Relaxed structures: P21/c MoO2(100) on I41md TaAs(001)

3 cells of MoO2(100) on 7 of TaAs(001), with [01-1] along [2-10]; the film is strained by +4.4% and −3.7% in the plane and +0.0% along its normal. The learned potential PET-MAD placed the film on the substrate, for up to three pairs of terminations. DFT then relaxed up to 6 Å on each side of the interface, with the rest of the substrate held and the rest of the film rigid, and the same atoms of each slab alone.

The interface (28 As, 36 Mo, 72 O and 28 Ta atoms), relaxed in r2SCAN+rVV10:
164
Lattice="3.4374 6.8749 0 -10.3123 3.4374 0 0 0 38.4" pbc="T T F"
As -3.434 1.709 6.806
As 0.003 1.709 6.806
As -6.872 5.146 6.806
As -3.434 5.146 6.806
As 0.003 5.146 6.806
As -6.871 8.584 6.806
As -3.434 8.584 6.806
Ta -8.587 3.426 7.764
Ta -5.15 3.426 7.764
Ta -1.712 3.426 7.764
Ta -8.587 6.864 7.764
Ta -5.15 6.864 7.764
Ta -1.712 6.864 7.764
Ta 1.725 6.864 7.764
As -10.308 3.435 9.769
As -6.871 3.435 9.769
As -3.433 3.435 9.769
As 0.004 3.435 9.769
As -6.871 6.873 9.769
As -3.433 6.873 9.769
As 0.004 6.873 9.769
Ta -5.153 1.717 10.751
Ta -1.715 1.717 10.751
Ta -8.59 5.155 10.751
Ta -5.152 5.155 10.751
Ta -1.715 5.155 10.751
Ta 1.722 5.155 10.751
Ta -5.152 8.592 10.751
As -5.128 3.437 12.697
As -1.718 3.439 12.721
As 1.707 3.435 12.698
As -8.59 3.451 12.687
As -5.151 6.86 12.698
As -1.703 6.864 12.706
As 1.708 6.88 12.704
Ta -6.892 8.594 13.628
Ta -3.414 8.604 13.637
Ta -3.425 1.706 13.694
Ta -0.001 1.724 13.683
Ta -6.863 5.143 13.699
Ta -3.429 5.153 13.702
Ta -0.006 5.157 13.711
As -5.184 8.656 15.487
As -8.579 5.219 15.636
As 1.821 5.161 15.634
As -1.749 8.597 15.622
As -1.632 1.727 15.693
As -5.15 5.035 15.664
As -1.835 5.201 15.723
Ta 0.038 3.552 16.549
Ta -6.988 3.373 16.628
Ta -6.713 6.874 16.6
Ta 0.019 6.855 16.612
Ta -3.586 7.002 16.551
Ta -6.8 10.277 16.619
Ta -3.444 3.346 16.746
O -3.63 1.547 18.038
O -8.758 3.243 18.09
O 0.097 5.385 18.102
O -5.043 6.974 18.059
O 0.819 2.677 18.217
O -4.092 4.101 18.467
Mo -5.288 2.533 19.011
Mo -6.28 8.37 19.009
Mo -8.027 4.987 19.068
Mo -3.48 5.923 19.11
Mo 1.119 7.119 19.068
Mo -0.628 3.693 19.175
O -1.472 2.027 19.61
O 2.617 6.137 19.639
O -7.188 6.724 19.623
O -2.685 7.76 19.574
O -6.599 3.838 19.667
O -2.01 4.979 19.74
O -9.014 4.3 20.647
O -5.109 8.24 20.616
O -4.035 2.443 20.691
O 0.599 3.653 20.702
O -4.513 5.396 20.732
O 0.168 6.528 20.684
Mo -6.516 9.502 21.232
Mo -2.51 1.441 21.265
Mo -5.438 3.688 21.263
Mo -0.841 4.859 21.329
Mo -8.15 6.079 21.276
Mo -3.649 7.154 21.257
O -6.456 2.157 22.032
O -1.874 3.308 22.037
O -7.561 7.932 22.02
O -0.912 0.592 22.07
O -6.659 5.118 22.084
O -2.057 6.303 22.074
O -4.431 3.994 23.041
O -5.56 9.752 23.033
O -3.423 1.248 23.092
O 1.174 2.409 23.089
O 0.164 5.151 23.066
O -4.581 6.99 23.082
Mo 0.108 0.888 23.844
Mo -2.849 3.156 23.845
Mo 1.735 4.301 23.845
Mo -5.621 5.471 23.844
Mo -1.037 6.617 23.844
Mo -3.994 8.885 23.845
O -1.252 2.207 24.402
O -6.706 3.832 24.398
O -2.122 4.978 24.398
O 2.461 6.123 24.398
O -6.981 6.79 24.402
O -2.397 7.936 24.402
O -3.705 2.473 25.493
O 0.878 3.619 25.493
O -9.166 4.098 25.493
O -4.583 5.244 25.493
O 0 6.39 25.493
O -4.851 8.203 25.493
Mo -0.207 1.984 26.047
Mo -7.566 3.152 26.045
Mo -2.983 4.298 26.045
Mo 1.6 5.444 26.045
Mo -5.937 6.567 26.047
Mo -1.353 7.713 26.047
O -1.262 0.463 26.821
O -6.991 5.046 26.821
O -2.407 6.191 26.821
O -5.986 2.303 26.872
O -1.403 3.449 26.872
O -7.132 8.032 26.872
O 0.807 2.321 27.821
O -4.922 6.904 27.821
O -0.339 8.049 27.821
O -8.557 2.994 27.886
O -3.973 4.14 27.886
O 0.61 5.285 27.886
Mo -4.963 2.616 28.625
Mo -0.379 3.762 28.625
Mo -7.986 4.858 28.638
Mo -3.402 6.004 28.638
Mo 1.181 7.149 28.638
Mo -6.108 8.345 28.625
O -1.406 2.071 29.192
O -6.404 3.862 29.216
O -1.82 5.008 29.216
O 2.763 6.154 29.216
O -7.135 6.654 29.192
O -2.552 7.8 29.192
O -3.872 2.487 30.302
O 0.711 3.633 30.302
O -8.897 4.269 30.315
O -4.314 5.415 30.315
O 0.269 6.561 30.315
O -5.018 8.216 30.302
Mo -2.215 1.463 30.798
Mo -5.415 3.643 30.828
Mo -0.832 4.789 30.828
Mo -7.944 6.047 30.798
Mo -3.36 7.192 30.798
Mo -6.561 9.372 30.828
O -6.201 2.11 31.525
O -1.617 3.256 31.525
O -7.346 7.839 31.525
O -0.914 0.42 31.614
O -6.644 5.003 31.614
O -2.06 6.149 31.614

The strained slab of P21/c MoO2(100) alone (36 Mo and 72 O atoms), relaxed in r2SCAN+rVV10:
108
Lattice="3.4374 6.8749 0 -10.3123 3.4374 0 0 0 26.88" pbc="T T F"
O -3.667 1.579 6.797
O 0.917 2.725 6.797
O -4.813 7.308 6.797
O -8.641 3.326 6.887
O -4.058 4.472 6.887
O 0.525 5.618 6.887
Mo -4.89 2.982 7.584
Mo -0.307 4.128 7.584
Mo -8.076 5.176 7.625
Mo -3.493 6.322 7.624
Mo 1.091 7.467 7.625
Mo -6.036 8.711 7.584
O -1.419 2.361 8.084
O -6.411 4.158 8.087
O -1.827 5.305 8.087
O 2.756 6.45 8.087
O -7.149 6.945 8.084
O -2.565 8.09 8.084
O -3.901 2.747 9.19
O 0.683 3.893 9.19
O -8.878 4.542 9.222
O -4.295 5.688 9.221
O 0.288 6.834 9.222
O -5.047 8.476 9.19
Mo -2.317 1.762 9.764
Mo -5.333 4.004 9.767
Mo -0.75 5.149 9.767
Mo -8.046 6.346 9.764
Mo -3.462 7.491 9.764
Mo -6.479 9.732 9.767
O -6.332 2.468 10.501
O -1.748 3.614 10.501
O -7.478 8.197 10.501
O -0.78 0.856 10.561
O -6.509 5.439 10.561
O -1.926 6.585 10.561
O -8.9 3.152 11.536
O -4.317 4.298 11.536
O 0.267 5.444 11.536
O -3.29 1.564 11.587
O 1.293 2.71 11.588
O -4.436 7.293 11.588
Mo 0.227 1.192 12.338
Mo -2.73 3.46 12.339
Mo 1.853 4.606 12.339
Mo -5.503 5.776 12.338
Mo -0.919 6.921 12.338
Mo -3.876 9.19 12.339
O -1.133 2.512 12.896
O -6.588 4.137 12.891
O -2.004 5.282 12.891
O 2.579 6.428 12.891
O -6.863 7.095 12.896
O -2.279 8.241 12.896
O -3.587 2.778 13.986
O 0.996 3.924 13.986
O -9.048 4.403 13.986
O -4.465 5.549 13.986
O 0.119 6.695 13.986
O -4.733 8.507 13.986
Mo -0.089 2.289 14.54
Mo -7.448 3.457 14.539
Mo -2.865 4.603 14.539
Mo 1.719 5.748 14.539
Mo -5.818 6.872 14.54
Mo -1.235 8.018 14.54
O -1.143 0.767 15.314
O -6.872 5.35 15.314
O -2.289 6.496 15.314
O -5.868 2.608 15.365
O -1.285 3.754 15.365
O -7.014 8.337 15.365
O -3.658 1.479 16.315
O 0.926 2.625 16.315
O -4.804 7.208 16.315
O -8.438 3.299 16.379
O -3.855 4.444 16.379
O 0.728 5.59 16.379
Mo -4.844 2.921 17.119
Mo -0.261 4.066 17.119
Mo -7.867 5.162 17.131
Mo -3.284 6.308 17.131
Mo 1.299 7.454 17.131
Mo -5.99 8.65 17.119
O -1.288 2.375 17.686
O -6.285 4.167 17.709
O -1.702 5.312 17.709
O 2.881 6.458 17.709
O -7.017 6.959 17.686
O -2.434 8.104 17.686
O -3.754 2.792 18.796
O 0.83 3.938 18.796
O -8.779 4.574 18.809
O -4.196 5.72 18.809
O 0.388 6.866 18.809
O -4.899 8.521 18.796
Mo -2.096 1.768 19.291
Mo -5.297 3.948 19.321
Mo -0.714 5.093 19.321
Mo -7.825 6.351 19.291
Mo -3.242 7.497 19.291
Mo -6.443 9.677 19.321
O -6.082 2.415 20.019
O -1.499 3.561 20.019
O -7.228 8.144 20.019
O -0.796 0.725 20.108
O -6.525 5.308 20.108
O -1.942 6.454 20.108
